Relaxed structures from a DFT study of gaseous SnHF2; name: difluorohydridotin

They can include metastable forms and fragments. An ion may have rearranged or come apart. Learned potentials proposed many of the starting structures.

The neutral form of SnHF2 (2 F, 1 H and 1 Sn atoms, doublet), relaxed in ωB97X-D3(BJ):
4
pbc="F F F"
Sn -0.29 -0.057 0.481
H 1.167 0.8 0.871
F -1.129 0.925 -0.941
F 0.252 -1.668 -0.412

The cation of SnHF2 (2 F, 1 H and 1 Sn atoms, charge +1, singlet), relaxed in ωB97X-D3(BJ):
4
pbc="F F F"
Sn 0.083 0.061 0.077
H 1.17 0.843 1.067
F -1.333 0.837 -0.821
F 0.079 -1.741 -0.323

The anion of SnHF2 (2 F, 1 H and 1 Sn atoms, charge -1, singlet), relaxed in ωB97X-D3(BJ):
4
pbc="F F F"
Sn 0.546 0.15 -0.541
H 0.782 0.68 1.177
F -1.33 0.888 -0.632
F 0.001 -1.717 -0.004
